Relaxed crystal structures

Ca3Al2Ge3O12 (Ia-3d), relaxed in HSE06:
{"group": "Ia-3d", "cell": {"a": 12.122}, "sites": [["Ca", "24c", 0.125, 0, 0.25], ["Al", "16a", 0, 0, 0], ["Ge", "24d", 0.375, 0, 0.25], ["O", "96h", 0.9669, 0.0471, 0.1478]]}

Sr3Al2Ge3O12 (Ia-3d), relaxed in HSE06:
{"group": "Ia-3d", "cell": {"a": 12.413}, "sites": [["Sr", "24c", 0.125, 0, 0.25], ["Al", "16a", 0, 0, 0], ["Ge", "24d", 0.375, 0, 0.25], ["O", "96h", 0.9632, 0.0436, 0.1464]]}

Sr2HfGeO6 (I4/m), relaxed in HSE06:
{"group": "I4/m", "cell": {"a": 5.568, "c": 7.916}, "sites": [["Hf", "2a", 0, 0, 0], ["Ge", "2b", 0, 0, 0.5], ["Sr", "4d", 0, 0.5, 0.25], ["O", "4e", 0, 0, 0.2602], ["O", "8h", 0.2359, 0.2851, 0]]}

SrCaTiGeO6 (R3), relaxed in r2SCAN:
{"group": "R3", "cell": {"a": 5.407, "c": 13.184}, "sites": [["Ti", "3a", 0, 0, 0], ["Ge", "3a", 0, 0, 0.4998], ["Ca", "3a", 0, 0, 0.251], ["Sr", "3a", 0, 0, 0.7495], ["O", "9b", 0.2025, 0.3393, 0.0833], ["O", "9b", 0.7811, 0.6609, 0.9144]]}

Ac2MgGeO6 (R-3), relaxed in HSE06:
{"group": "R-3", "cell": {"a": 5.574, "c": 13.584}, "sites": [["Ac", "6c", 0, 0, 0.2501], ["Mg", "3a", 0, 0, 0], ["Ge", "3b", 0, 0, 0.5], ["O", "18f", 0.2041, 0.3472, 0.0864]]}

Ac2MgGeO6 (C2/m), relaxed in HSE06:
{"group": "C2/m", "cell": {"a": 9.63, "b": 5.557, "c": 5.582, "beta": 125.37}, "sites": [["Mg", "2a", 0, 0, 0], ["Ac", "4i", 0.2498, 0, 0.7489], ["Ge", "2d", 0, 0.5, 0.5], ["O", "4i", 0.2601, 0, 0.2229], ["O", "8j", 0.0191, 0.2594, 0.2796]]}

Ac2MgGeO6 (Cmc21), relaxed in HSE06:
{"group": "Cmc2_1", "cell": {"a": 9.566, "b": 11.123, "c": 5.763}, "sites": [["Ac", "8b", 0.2899, 0.1128, 0.75], ["Mg", "4a", 0, 0.0579, 0.1972], ["Ge", "4a", 0, 0.3229, 0.8121], ["O", "8b", 0.143, -0.0162, -0.034], ["O", "8b", 0.1542, 0.3009, 0.6587], ["O", "4a", 0, 0.2356, 0.0716], ["O", "4a", 0, 0.4688, 0.9391]]}

Ac2MgGeO6 (R32), relaxed in HSE06:
{"group": "R32", "cell": {"a": 5.575, "c": 27.275}, "sites": [["Ac", "3a", 0, 0, 0], ["Ac", "3b", 0, 0, 0.5], ["Ac", "6c", 0, 0, 0.2432], ["Mg", "6c", 0, 0, 0.1244], ["Ge", "6c", 0, 0, 0.3752], ["O", "9d", 0.5283, 0, 0], ["O", "9e", 0.5436, 0, 0.5], ["O", "18f", 0.4639, 0.9859, 0.2544]]}
